Relaxed structures from a DFT study of an adlayer of NH2 on Al-terminated θ-CuAl2(001)

They can include metastable forms and reference structures, such as a clean host or a free molecule. Learned potentials proposed many of the starting structures, and made any amorphous part.

A slab (Al64Cu24H40N20), relaxed in rev-vdW-DF2 with the first 48 atoms held:
148
Lattice="12.0884 0 0 0 12.0884 0 0 0 25" pbc="T T F"
Al 3.979 0.957 6
Al 10.023 0.957 6
Al 0.957 2.065 6
Al 7.001 2.065 6
Al 5.088 3.979 6
Al 11.132 3.979 6
Al 2.065 5.088 6
Al 8.11 5.088 6
Al 3.979 7.001 6
Al 10.023 7.001 6
Al 0.957 8.11 6
Al 7.001 8.11 6
Al 5.088 10.023 6
Al 11.132 10.023 6
Al 2.065 11.132 6
Al 8.11 11.132 6
Cu 0 0 7.218
Cu 6.044 0 7.218
Cu 3.022 3.022 7.218
Cu 9.066 3.022 7.218
Cu 0 6.044 7.218
Cu 6.044 6.044 7.218
Cu 3.022 9.066 7.218
Cu 9.066 9.066 7.218
Al 2.065 0.957 8.435
Al 8.11 0.957 8.435
Al 5.088 2.065 8.435
Al 11.132 2.065 8.435
Al 0.957 3.979 8.435
Al 7.001 3.979 8.435
Al 3.979 5.088 8.435
Al 10.023 5.088 8.435
Al 2.065 7.001 8.435
Al 8.11 7.001 8.435
Al 5.088 8.11 8.435
Al 11.132 8.11 8.435
Al 0.957 10.023 8.435
Al 7.001 10.023 8.435
Al 3.979 11.132 8.435
Al 10.023 11.132 8.435
Cu 0 0 9.653
Cu 6.044 0 9.653
Cu 3.022 3.022 9.653
Cu 9.066 3.022 9.653
Cu 0 6.044 9.653
Cu 6.044 6.044 9.653
Cu 3.022 9.066 9.653
Cu 9.066 9.066 9.653
Al 6.886 2.198 10.698
Al 5.24 10.042 10.732
Al 4.986 4.068 10.799
Al 2.041 5.058 10.792
Al 3.974 6.99 10.758
Al 10.049 6.963 10.764
Al 6.983 8.026 10.802
Al 3.95 0.954 10.867
Al 0.957 2.047 10.892
Al 11.161 4 10.851
Al 8.032 5.147 10.861
Al 1.062 8.086 10.925
Al 11.107 9.919 10.869
Al 2.044 11.036 10.904
Al 8.106 11.118 10.887
Al 10.215 1.126 11.075
Cu 6.004 0.106 12.04
Cu 8.976 8.887 12.043
Cu 3.366 9.1 11.984
Cu 9.003 3.252 12.107
Cu 5.898 6.052 12.088
Cu 3.064 2.986 12.171
Cu 0.072 6.107 12.211
Cu 0.017 11.782 12.192
Al 8.031 1.184 12.86
H 3.044 6.689 13.084
Al 2.027 0.897 13.177
Al 9.858 11.367 13.238
Al 4.395 10.895 13.308
Al 10.469 4.747 13.394
Al 10.531 7.676 13.403
Al 5.065 8.063 13.372
Al 4.836 4.265 13.523
Al 7.038 10.234 13.464
Al 1.861 4.579 13.561
Al 7.606 7.551 13.647
Al 11.341 1.794 13.671
H 2.475 9.244 13.806
Al 7.573 4.062 13.947
Al 5.604 1.795 13.969
N 2.644 6.291 13.955
Al 1.079 7.288 14.24
Al 0.246 10.37 14.304
N 3.077 11.827 14.294
N 8.605 10.583 14.413
N 1.666 9.1 14.458
N 0.939 1.569 14.573
N 7.326 5.889 14.629
N 10.317 0.581 14.71
N 7.339 1.196 14.663
N 10.911 3.4 14.65
N 10.181 6.21 14.657
H 3.367 6.413 14.671
N 10.945 9.067 14.726
H 6.307 5.856 14.836
H 9.997 9.546 14.762
N 5.623 10.569 14.827
H 2.502 11.176 14.834
H 3.596 0.321 15.002
H 1.185 2.471 15.033
H 7.283 0.251 15.05
H 9.513 0.972 15.208
H 10.073 3.165 15.203
H 9.346 6.198 15.239
H 0.746 0.884 15.318
H 7.804 1.837 15.341
H 11.693 3.6 15.293
H 10.991 6.161 15.311
N 4.804 7.882 15.285
H 8.58 11.15 15.271
H 10.944 0.168 15.428
N 1.511 4.127 15.381
N 4.708 4.801 15.37
H 2.023 9.16 15.421
H 5.426 9.735 15.402
H 5.594 11.396 15.439
N 4.695 1.563 15.623
H 7.707 5.868 15.587
H 8.138 9.255 15.603
H 4.914 6.932 15.669
H 3.948 8.26 15.704
N 7.805 8.28 15.726
H 11.116 8.7 15.67
H 3.91 2.183 15.834
N 8.127 3.507 15.776
H 3.785 4.939 15.787
H 2.314 3.805 15.925
H 1.037 4.854 15.927
H 5.178 4.117 15.97
N 0.633 6.882 16.049
H 6.815 8.266 16.031
N 0.346 11.14 16.052
H 8.754 4.162 16.258
H 7.327 3.415 16.416
H 8.382 7.798 16.423
H 5.286 1.52 16.457
H 1.208 11.45 16.506
H 1.451 6.584 16.592
H 0.185 7.589 16.636
H 11.882 10.675 16.776

A slab (Al64Cu24H40N20), relaxed in rev-vdW-DF2 with the first 48 atoms held:
148
Lattice="12.0884 0 0 0 12.0884 0 0 0 25" pbc="T T F"
Al 3.979 0.957 6
Al 10.023 0.957 6
Al 0.957 2.065 6
Al 7.001 2.065 6
Al 5.088 3.979 6
Al 11.132 3.979 6
Al 2.065 5.088 6
Al 8.11 5.088 6
Al 3.979 7.001 6
Al 10.023 7.001 6
Al 0.957 8.11 6
Al 7.001 8.11 6
Al 5.088 10.023 6
Al 11.132 10.023 6
Al 2.065 11.132 6
Al 8.11 11.132 6
Cu 0 0 7.218
Cu 6.044 0 7.218
Cu 3.022 3.022 7.218
Cu 9.066 3.022 7.218
Cu 0 6.044 7.218
Cu 6.044 6.044 7.218
Cu 3.022 9.066 7.218
Cu 9.066 9.066 7.218
Al 2.065 0.957 8.435
Al 8.11 0.957 8.435
Al 5.088 2.065 8.435
Al 11.132 2.065 8.435
Al 0.957 3.979 8.435
Al 7.001 3.979 8.435
Al 3.979 5.088 8.435
Al 10.023 5.088 8.435
Al 2.065 7.001 8.435
Al 8.11 7.001 8.435
Al 5.088 8.11 8.435
Al 11.132 8.11 8.435
Al 0.957 10.023 8.435
Al 7.001 10.023 8.435
Al 3.979 11.132 8.435
Al 10.023 11.132 8.435
Cu 0 0 9.653
Cu 6.044 0 9.653
Cu 3.022 3.022 9.653
Cu 9.066 3.022 9.653
Cu 0 6.044 9.653
Cu 6.044 6.044 9.653
Cu 3.022 9.066 9.653
Cu 9.066 9.066 9.653
Al 6.927 2.179 10.7
Al 3.923 6.926 10.695
Al 5.224 10.05 10.721
Al 5.021 4.026 10.755
Al 11.197 3.99 10.812
Al 2.035 5.029 10.795
Al 8.098 5.139 10.804
Al 10.04 7.021 10.797
Al 6.995 7.993 10.778
Al 3.959 0.952 10.85
Al 0.989 2.042 10.944
Al 0.989 8.148 10.911
Al 11.057 9.977 10.925
Al 2.046 11.064 10.893
Al 8.168 11.151 10.87
Al 10.262 1.144 11.092
Cu 6.017 0.151 12.043
Cu 6.012 5.936 12.029
Cu 3.262 9.107 11.954
Cu 9.066 3.261 12.098
Cu 3.159 2.988 12.181
Cu 0.176 6.131 12.208
Cu 8.772 8.876 12.221
Cu 0.075 11.83 12.251
Al 5.192 8.071 12.822
Al 8.091 1.196 12.854
H 3.232 6.774 13.143
Al 2.159 0.926 13.2
Al 10.586 4.731 13.34
Al 10.578 7.707 13.335
Al 4.408 10.825 13.269
Al 9.929 11.394 13.303
Al 7.192 10.493 13.394
Al 4.967 4.293 13.508
Al 2.024 4.625 13.54
Al 11.578 1.729 13.766
H 2.536 9.209 13.849
Al 5.667 1.855 13.959
Al 7.73 4.056 13.974
N 2.804 6.342 13.984
Al 1.178 7.247 14.25
Al 7.506 7.665 14.295
Al 0.337 10.358 14.333
N 3.177 11.805 14.297
N 1.753 9.059 14.533
N 11.172 3.429 14.588
N 10.2 6.204 14.55
N 8.68 10.692 14.648
N 7.397 1.238 14.666
N 1.142 1.529 14.723
H 3.477 6.409 14.748
N 5.543 7.827 14.711
N 11.101 8.986 14.713
N 10.375 0.664 14.775
N 7.437 5.807 14.783
N 5.747 10.632 14.754
H 2.536 11.294 14.921
H 3.739 0.299 14.964
H 6.426 5.681 14.998
H 10.231 9.444 15.004
H 7.266 0.333 15.119
H 9.325 6.183 15.065
H 5.25 6.899 15.068
H 9.593 1.183 15.189
H 1.35 2.409 15.208
H 10.395 3.197 15.222
H 11.995 3.708 15.161
H 8.573 9.775 15.173
H 5.64 11.551 15.209
H 7.889 1.875 15.329
H 10.94 6.274 15.262
H 5.118 8.513 15.337
H 1.163 0.768 15.413
N 1.749 4.174 15.393
N 4.828 4.881 15.365
H 8.636 11.381 15.406
H 10.811 0.15 15.548
H 11.448 8.463 15.54
H 2.187 9.147 15.464
H 5.79 9.974 15.537
N 4.814 1.554 15.635
H 2.53 3.614 15.749
H 7.812 5.755 15.743
N 8.363 3.446 15.786
H 3.894 4.938 15.775
H 3.965 2.063 15.886
H 5.328 4.216 15.966
H 1.728 5.015 15.977
N 0.638 6.962 16.05
N 8.203 8.303 15.96
N 0.63 11.067 16.079
H 9.025 4.106 16.212
H 9.098 7.996 16.345
H 5.427 1.564 16.455
H 7.594 3.409 16.469
H 0.339 6.093 16.491
H 0.127 11.788 16.598
H 7.533 8.314 16.733
H 1.108 7.507 16.776
H 0.813 10.33 16.768

A slab (Al64Cu24H40N20), relaxed in rev-vdW-DF2 with the first 48 atoms held:
148
Lattice="12.0884 0 0 0 12.0884 0 0 0 25" pbc="T T F"
Al 3.979 0.957 6
Al 10.023 0.957 6
Al 0.957 2.065 6
Al 7.001 2.065 6
Al 5.088 3.979 6
Al 11.132 3.979 6
Al 2.065 5.088 6
Al 8.11 5.088 6
Al 3.979 7.001 6
Al 10.023 7.001 6
Al 0.957 8.11 6
Al 7.001 8.11 6
Al 5.088 10.023 6
Al 11.132 10.023 6
Al 2.065 11.132 6
Al 8.11 11.132 6
Cu 0 0 7.218
Cu 6.044 0 7.218
Cu 3.022 3.022 7.218
Cu 9.066 3.022 7.218
Cu 0 6.044 7.218
Cu 6.044 6.044 7.218
Cu 3.022 9.066 7.218
Cu 9.066 9.066 7.218
Al 2.065 0.957 8.435
Al 8.11 0.957 8.435
Al 5.088 2.065 8.435
Al 11.132 2.065 8.435
Al 0.957 3.979 8.435
Al 7.001 3.979 8.435
Al 3.979 5.088 8.435
Al 10.023 5.088 8.435
Al 2.065 7.001 8.435
Al 8.11 7.001 8.435
Al 5.088 8.11 8.435
Al 11.132 8.11 8.435
Al 0.957 10.023 8.435
Al 7.001 10.023 8.435
Al 3.979 11.132 8.435
Al 10.023 11.132 8.435
Cu 0 0 9.653
Cu 6.044 0 9.653
Cu 3.022 3.022 9.653
Cu 9.066 3.022 9.653
Cu 0 6.044 9.653
Cu 6.044 6.044 9.653
Cu 3.022 9.066 9.653
Cu 9.066 9.066 9.653
Al 3.763 0.866 10.58
Al 5.26 9.942 10.598
Al 5.075 3.839 10.677
Al 2.104 5.15 10.746
Al 0.912 2.064 10.793
Al 11.26 4.068 10.834
Al 8.172 5.084 10.761
Al 10.056 6.986 10.822
Al 8.195 11.129 10.81
Al 10.088 0.988 10.915
Al 7.194 2.069 10.931
Al 4.075 6.996 10.859
Al 6.977 7.899 10.924
Al 0.993 8.162 10.9
Al 11.019 9.976 10.945
Al 1.833 10.968 10.952
Cu 3.181 9.062 11.971
Cu 6.166 0.026 12.055
Cu 2.902 3.15 12.081
Cu 5.989 5.613 12.056
Cu 9.464 3.115 12.179
Cu 0.268 6.212 12.232
Cu 8.812 8.797 12.182
Cu 11.961 11.923 12.257
Al 3.934 11.285 12.585
Al 4.966 1.974 12.662
Al 1.863 1.071 13.11
Al 5.239 8.823 13.077
Al 10.811 8.013 13.245
Al 7.693 4.386 13.306
H 3.534 6.799 13.344
Al 10.586 5.056 13.446
Al 7.529 10.522 13.357
Al 9.782 12.079 13.526
Al 1.897 4.806 13.603
Al 7.339 1.193 13.924
Al 11.207 2.342 13.938
Al 4.731 4.462 13.861
H 5.639 6.614 14.049
H 2.811 9.521 14.049
N 2.927 6.437 14.099
N 3.197 0.001 14.193
Al 1.41 7.574 14.172
Al 7.848 7.582 14.233
Al 0.493 10.665 14.299
N 5.883 7.568 14.367
N 5.939 10.11 14.436
N 0.905 1.886 14.54
N 4.699 2.586 14.489
N 10.424 6.64 14.572
N 11.27 9.326 14.629
N 1.944 9.387 14.61
H 5.481 11.013 14.581
H 3.861 0.589 14.708
N 7.551 2.99 14.662
N 7.875 5.701 14.732
H 3.715 2.55 14.784
H 10.389 9.841 14.784
N 8.819 10.823 14.765
H 1.453 2.675 14.913
H 2.81 11.421 14.864
N 10.989 3.947 15.013
H 3.447 6.423 14.981
N 10.335 1.075 15.083
H 8.481 3.011 15.098
H 5.279 2.16 15.233
H 6.988 5.521 15.246
H 11.298 6.682 15.161
H 0.73 1.232 15.322
H 9.709 6.786 15.289
H 5.516 7.717 15.318
H 8.754 9.908 15.269
H 6.892 3.252 15.409
H 8.605 5.452 15.405
H 6.162 9.712 15.357
H 11.781 4.346 15.531
N 1.861 4.399 15.499
H 11.475 8.805 15.493
H 8.472 11.496 15.465
H 2.2 9.397 15.61
H 11.014 0.568 15.687
N 6.745 0.697 15.703
H 9.547 1.358 15.674
H 10.216 3.878 15.684
N 5.052 4.989 15.686
N 0.77 7.172 15.918
H 2.708 4.72 15.976
N 8.209 8.317 15.965
N 0.489 11.486 16.041
H 6.53 11.863 16.081
H 1.343 3.828 16.166
H 5.069 5.896 16.154
H 1.053 6.237 16.23
H 4.855 4.284 16.4
H 9.123 8.291 16.423
H 6.995 1.29 16.497
H 1.357 11.779 16.497
H 0.944 7.829 16.682
H 7.532 8.058 16.689
H 12.072 10.934 16.741

A slab (Al64Cu24H42N21), relaxed in rev-vdW-DF2 with the first 48 atoms held:
151
Lattice="12.0884 0 0 0 12.0884 0 0 0 25" pbc="T T F"
Al 3.979 0.957 6
Al 10.023 0.957 6
Al 0.957 2.065 6
Al 7.001 2.065 6
Al 5.088 3.979 6
Al 11.132 3.979 6
Al 2.065 5.088 6
Al 8.11 5.088 6
Al 3.979 7.001 6
Al 10.023 7.001 6
Al 0.957 8.11 6
Al 7.001 8.11 6
Al 5.088 10.023 6
Al 11.132 10.023 6
Al 2.065 11.132 6
Al 8.11 11.132 6
Cu 0 0 7.218
Cu 6.044 0 7.218
Cu 3.022 3.022 7.218
Cu 9.066 3.022 7.218
Cu 0 6.044 7.218
Cu 6.044 6.044 7.218
Cu 3.022 9.066 7.218
Cu 9.066 9.066 7.218
Al 2.065 0.957 8.435
Al 8.11 0.957 8.435
Al 5.088 2.065 8.435
Al 11.132 2.065 8.435
Al 0.957 3.979 8.435
Al 7.001 3.979 8.435
Al 3.979 5.088 8.435
Al 10.023 5.088 8.435
Al 2.065 7.001 8.435
Al 8.11 7.001 8.435
Al 5.088 8.11 8.435
Al 11.132 8.11 8.435
Al 0.957 10.023 8.435
Al 7.001 10.023 8.435
Al 3.979 11.132 8.435
Al 10.023 11.132 8.435
Cu 0 0 9.653
Cu 6.044 0 9.653
Cu 3.022 3.022 9.653
Cu 9.066 3.022 9.653
Cu 0 6.044 9.653
Cu 6.044 6.044 9.653
Cu 3.022 9.066 9.653
Cu 9.066 9.066 9.653
Al 3.784 6.902 10.643
Al 5.079 3.867 10.702
Al 11.229 3.916 10.701
Al 5.253 10.043 10.693
Al 7.059 2.1 10.775
Al 9.968 6.989 10.779
Al 6.996 7.964 10.812
Al 0.963 8.276 10.834
Al 1.863 4.879 10.928
Al 8.045 5.051 10.85
Al 2.096 11.115 10.898
Al 8.191 11.144 10.861
Al 4.046 1.026 10.957
Al 10.177 0.972 11.006
Al 1.018 1.97 11.034
Al 10.943 10.04 11.019
Cu 5.774 5.906 11.915
Cu 0.093 6.346 12.046
Cu 3.332 9.118 11.957
Cu 6.158 0.126 12.065
Cu 9.237 3.167 12.109
Cu 8.751 8.874 12.286
Cu 3.096 2.932 12.428
Cu 0.096 11.8 12.361
Al 3.664 5.265 12.841
Al 5.189 7.99 12.84
Al 8.225 1.129 13.014
H 6.021 3.88 13.044
Al 2.3 0.698 13.249
Al 10.762 4.744 13.202
Al 10.505 7.562 13.342
Al 4.736 10.729 13.288
Al 7.682 10.624 13.599
H 6.691 5.791 13.668
Al 11.916 1.802 13.806
H 2.575 8.969 13.81
Al 10.145 11.719 13.767
Al 5.695 1.622 13.93
N 6.317 3.416 13.927
H 0.871 3.981 13.969
Al 8.157 4.008 14.072
Al 1.218 7.02 14.104
N 12.004 3.676 14.22
Al 7.739 7.712 14.348
Al 0.318 10.156 14.342
N 3.3 11.44 14.307
N 7.481 5.804 14.371
N 2.962 6.235 14.373
N 1.762 8.866 14.469
H 2.634 10.68 14.467
N 10.231 6.029 14.551
H 5.869 4.009 14.653
H 3.606 6.975 14.675
N 5.734 7.798 14.724
N 11.117 8.776 14.706
N 6.074 10.576 14.778
N 7.341 1.235 14.899
N 1.361 1.282 14.86
N 10.595 1.119 15.043
H 10.285 9.286 15.011
Al 3.64 3.551 15.149
H 9.378 5.905 15.096
H 5.516 6.862 15.092
N 9.017 10.779 15.131
H 11.9 3.83 15.229
H 2.752 5.682 15.22
H 11.02 6.137 15.238
H 9.797 1.712 15.301
H 6.985 5.654 15.269
H 6.018 11.478 15.268
H 3.562 11.738 15.251
H 7.546 0.358 15.375
H 5.315 8.466 15.374
H 2.16 8.852 15.423
H 1.125 0.456 15.461
N 4.53 1.854 15.518
H 1.74 2.004 15.477
H 7.724 1.99 15.505
H 11.427 8.236 15.526
H 6.157 9.889 15.534
H 8.87 9.863 15.627
H 3.764 1.217 15.742
H 11.067 0.842 15.913
N 8.662 3.589 15.86
N 0.572 6.605 15.879
H 8.937 11.48 15.877
H 9.645 3.671 16.128
N 4.902 4.692 16.072
N 8.334 8.145 16.09
N 0.51 10.911 16.093
H 0.95 5.718 16.234
H 5.127 1.883 16.355
H 1.299 3.479 16.431
N 2.236 3.868 16.354
H 9.21 7.757 16.448
H 8.138 4.064 16.602
H 4.47 5.482 16.559
H 0.809 7.294 16.602
H 11.727 10.987 16.624
H 1.177 10.462 16.728
H 5.444 4.199 16.792
H 7.64 8.033 16.832
H 2.582 4.009 17.306

A slab (Al64Cu24H42N21), relaxed in rev-vdW-DF2 with the first 48 atoms held:
151
Lattice="12.0884 0 0 0 12.0884 0 0 0 25" pbc="T T F"
Al 3.979 0.957 6
Al 10.023 0.957 6
Al 0.957 2.065 6
Al 7.001 2.065 6
Al 5.088 3.979 6
Al 11.132 3.979 6
Al 2.065 5.088 6
Al 8.11 5.088 6
Al 3.979 7.001 6
Al 10.023 7.001 6
Al 0.957 8.11 6
Al 7.001 8.11 6
Al 5.088 10.023 6
Al 11.132 10.023 6
Al 2.065 11.132 6
Al 8.11 11.132 6
Cu 0 0 7.218
Cu 6.044 0 7.218
Cu 3.022 3.022 7.218
Cu 9.066 3.022 7.218
Cu 0 6.044 7.218
Cu 6.044 6.044 7.218
Cu 3.022 9.066 7.218
Cu 9.066 9.066 7.218
Al 2.065 0.957 8.435
Al 8.11 0.957 8.435
Al 5.088 2.065 8.435
Al 11.132 2.065 8.435
Al 0.957 3.979 8.435
Al 7.001 3.979 8.435
Al 3.979 5.088 8.435
Al 10.023 5.088 8.435
Al 2.065 7.001 8.435
Al 8.11 7.001 8.435
Al 5.088 8.11 8.435
Al 11.132 8.11 8.435
Al 0.957 10.023 8.435
Al 7.001 10.023 8.435
Al 3.979 11.132 8.435
Al 10.023 11.132 8.435
Cu 0 0 9.653
Cu 6.044 0 9.653
Cu 3.022 3.022 9.653
Cu 9.066 3.022 9.653
Cu 0 6.044 9.653
Cu 6.044 6.044 9.653
Cu 3.022 9.066 9.653
Cu 9.066 9.066 9.653
Al 3.913 6.987 10.65
Al 5.047 3.909 10.742
Al 2.09 5.127 10.727
Al 5.295 10.038 10.704
Al 7.033 2.107 10.787
Al 11.178 3.971 10.816
Al 8.031 5.068 10.842
Al 10.003 6.983 10.843
Al 7.062 7.942 10.821
Al 4.035 1 10.925
Al 0.971 8.191 10.875
Al 2.094 11.11 10.868
Al 8.216 11.156 10.906
Al 0.94 2.005 10.981
Al 11.023 9.993 11.003
Al 10.214 1.01 11.088
Cu 5.742 5.912 11.948
Cu 3.34 9.163 11.935
Cu 6.114 0.126 12.092
Cu 3.06 2.977 12.14
Cu 9.113 3.168 12.112
Cu 0.086 6.182 12.156
Cu 8.842 8.863 12.313
Cu 0.117 11.787 12.324
Al 5.286 8.104 12.812
Al 8.245 1.069 13.013
H 6.012 3.701 13.018
Al 1.181 4.14 13.029
H 3.056 7.152 13.054
Al 2.17 0.882 13.258
Al 4.516 10.813 13.272
Al 10.61 4.608 13.419
Al 3.973 4.929 13.431
Al 10.643 7.613 13.456
Al 7.357 10.509 13.536
Al 10.007 11.298 13.562
H 6.634 5.765 13.697
H 2.409 8.912 13.686
Al 11.619 1.617 13.875
N 3.045 6.541 13.896
N 6.267 3.325 13.952
Al 5.737 1.537 14.108
Al 8.033 3.974 14.123
Al 7.745 7.673 14.324
N 3.163 11.662 14.293
N 7.459 5.782 14.363
Al 0.39 10.159 14.401
Al 1.278 6.773 14.523
N 1.715 8.795 14.457
H 5.744 3.909 14.631
H 3.645 7.046 14.559
N 10.256 6.071 14.672
N 5.752 7.789 14.701
H 2.559 10.925 14.663
N 1.262 1.613 14.838
N 10.921 3.201 14.758
N 5.805 10.596 14.791
N 7.481 1.135 14.881
N 1.309 4.745 14.889
N 11.125 8.868 14.876
N 8.74 10.556 14.945
N 10.637 0.427 15.02
H 5.494 6.842 15.007
H 3.617 0.029 15.11
H 1.602 2.514 15.185
H 10.017 2.935 15.179
H 9.376 6.032 15.196
H 10.26 9.305 15.206
H 7.549 0.231 15.344
H 2.222 4.572 15.345
N 4.3 4.702 15.336
H 7.04 5.682 15.303
H 2.265 8.925 15.321
H 5.715 11.489 15.299
H 10.995 6.127 15.394
H 5.352 8.42 15.399
H 8.614 9.639 15.443
H 7.874 1.843 15.529
H 9.892 0.873 15.568
H 1.169 0.961 15.631
H 11.528 3.329 15.575
H 0.582 4.515 15.565
H 5.809 9.912 15.552
N 4.723 1.408 15.696
H 11.513 8.316 15.662
H 8.768 11.226 15.722
H 11.304 12.079 15.692
H 3.795 1.825 15.793
H 4.396 3.815 15.835
N 8.368 3.588 15.977
H 3.968 5.4 16.007
N 8.298 8.006 16.102
N 0.655 10.944 16.14
N 0.829 6.999 16.344
H 7.513 3.615 16.544
H 9.054 4.147 16.49
H 9.196 7.76 16.515
H 1.583 11.168 16.505
H 5.25 1.607 16.55
H 7.588 7.951 16.834
H 0.994 7.859 16.869
H 0.171 10.444 16.893
H 0.847 6.225 17.009

A slab (Al64Cu24H42N21), relaxed in rev-vdW-DF2 with the first 48 atoms held:
151
Lattice="12.0884 0 0 0 12.0884 0 0 0 25" pbc="T T F"
Al 3.979 0.957 6
Al 10.023 0.957 6
Al 0.957 2.065 6
Al 7.001 2.065 6
Al 5.088 3.979 6
Al 11.132 3.979 6
Al 2.065 5.088 6
Al 8.11 5.088 6
Al 3.979 7.001 6
Al 10.023 7.001 6
Al 0.957 8.11 6
Al 7.001 8.11 6
Al 5.088 10.023 6
Al 11.132 10.023 6
Al 2.065 11.132 6
Al 8.11 11.132 6
Cu 0 0 7.218
Cu 6.044 0 7.218
Cu 3.022 3.022 7.218
Cu 9.066 3.022 7.218
Cu 0 6.044 7.218
Cu 6.044 6.044 7.218
Cu 3.022 9.066 7.218
Cu 9.066 9.066 7.218
Al 2.065 0.957 8.435
Al 8.11 0.957 8.435
Al 5.088 2.065 8.435
Al 11.132 2.065 8.435
Al 0.957 3.979 8.435
Al 7.001 3.979 8.435
Al 3.979 5.088 8.435
Al 10.023 5.088 8.435
Al 2.065 7.001 8.435
Al 8.11 7.001 8.435
Al 5.088 8.11 8.435
Al 11.132 8.11 8.435
Al 0.957 10.023 8.435
Al 7.001 10.023 8.435
Al 3.979 11.132 8.435
Al 10.023 11.132 8.435
Cu 0 0 9.653
Cu 6.044 0 9.653
Cu 3.022 3.022 9.653
Cu 9.066 3.022 9.653
Cu 0 6.044 9.653
Cu 6.044 6.044 9.653
Cu 3.022 9.066 9.653
Cu 9.066 9.066 9.653
Al 5.047 3.933 10.707
Al 11.176 3.996 10.745
Al 2.066 5.019 10.749
Al 3.853 6.973 10.681
Al 5.332 10.023 10.696
Al 7.04 2.148 10.775
Al 8.034 5.084 10.843
Al 10.013 6.978 10.795
Al 4.029 0.958 10.897
Al 0.802 1.971 10.912
Al 7.085 7.911 10.896
Al 1.026 8.175 10.921
Al 2.076 11.088 10.871
Al 8.217 11.171 10.886
Al 10.173 1.006 11.043
Al 11.056 9.966 10.954
Cu 3.417 9.167 11.93
Cu 2.75 2.798 11.993
Cu 5.638 5.969 12.003
Cu 6.151 0.244 12.089
Cu 9.164 3.215 12.105
Cu 0.383 6.152 12.223
Cu 8.954 8.924 12.248
Cu 0.065 11.773 12.29
Al 8.273 1.124 13.023
Al 5.3 8.136 12.96
H 4.184 3.735 13.115
H 6.041 3.963 13.142
Al 2.074 0.817 13.224
Al 4.525 10.961 13.178
Al 10.809 4.652 13.32
Al 10.841 7.667 13.304
Al 1.705 4.523 13.528
Al 7.351 10.55 13.518
H 6.869 5.896 13.589
Al 9.976 11.316 13.559
H 2.785 9.255 13.754
Al 11.602 1.556 13.871
N 3.583 4.097 13.872
N 6.319 3.491 14.032
Al 5.803 1.672 14.112
Al 8.152 4.03 14.121
Al 4.09 5.951 14.081
N 7.659 5.85 14.288
Al 1.751 7.147 14.283
Al 8.112 7.689 14.261
Al 0.515 10.277 14.315
N 3.198 11.757 14.267
N 2.002 9.059 14.421
N 11.109 3.249 14.605
N 10.491 6.121 14.556
H 3.703 3.478 14.682
N 6.241 8.084 14.69
N 11.32 8.908 14.727
N 5.736 10.752 14.745
N 1.226 1.538 14.801
H 5.81 3.996 14.765
H 2.686 11.041 14.784
N 7.506 1.227 14.913
N 8.716 10.543 14.927
H 3.683 0.225 14.994
N 10.579 0.452 15.038
H 10.234 3.062 15.117
H 10.444 9.289 15.098
H 1.454 2.472 15.193
H 7.159 5.813 15.194
H 9.671 6.088 15.172
H 11.305 6.218 15.191
H 5.694 11.66 15.23
H 11.822 3.412 15.326
H 5.894 7.279 15.257
H 6.25 8.876 15.328
H 7.542 0.319 15.374
N 1.474 4.323 15.426
H 2.416 9.155 15.361
H 8.744 9.619 15.432
H 11.725 8.326 15.486
H 5.346 10.117 15.451
H 1.117 0.877 15.581
H 9.834 0.921 15.562
H 7.941 1.917 15.554
H 11.228 0.007 15.721
N 4.729 1.608 15.667
H 8.701 11.21 15.708
H 3.755 1.879 15.818
H 2.315 4.598 15.945
H 0.703 4.814 15.878
N 4.77 5.874 15.876
N 8.564 3.656 15.954
N 1.067 7.13 16.09
N 8.701 7.963 16.056
N 0.65 10.963 16.111
H 9.285 4.208 16.423
H 4.875 4.98 16.367
H 5.235 1.759 16.543
H 4.32 6.506 16.545
H 9.6 7.722 16.47
H 7.743 3.721 16.566
H 1.211 7.986 16.634
H 1.514 11.283 16.554
H 1.28 6.365 16.728
H 7.99 7.877 16.785
H 0.171 10.387 16.809
